Relaxed crystal structures

CrAsO4 (I41md), relaxed in r2SCAN:
{"group": "I4_1md", "cell": {"a": 6.271, "c": 5.839}, "sites": [["Cr", "4a", 0, 0, 0], ["As", "4a", 0, 0, 0.517], ["O", "8b", 0, 0.3091, -0.0078], ["O", "8b", 0, 0.3095, 0.5229]]}

SrCrO2 (I-42d), relaxed in r2SCAN:
{"group": "I-42d", "cell": {"a": 5.892, "c": 6.515}, "sites": [["Cr", "4a", 0, 0, 0], ["Sr", "4b", 0, 0, 0.5], ["O", "8d", 0.1884, 0.25, 0.125]]}
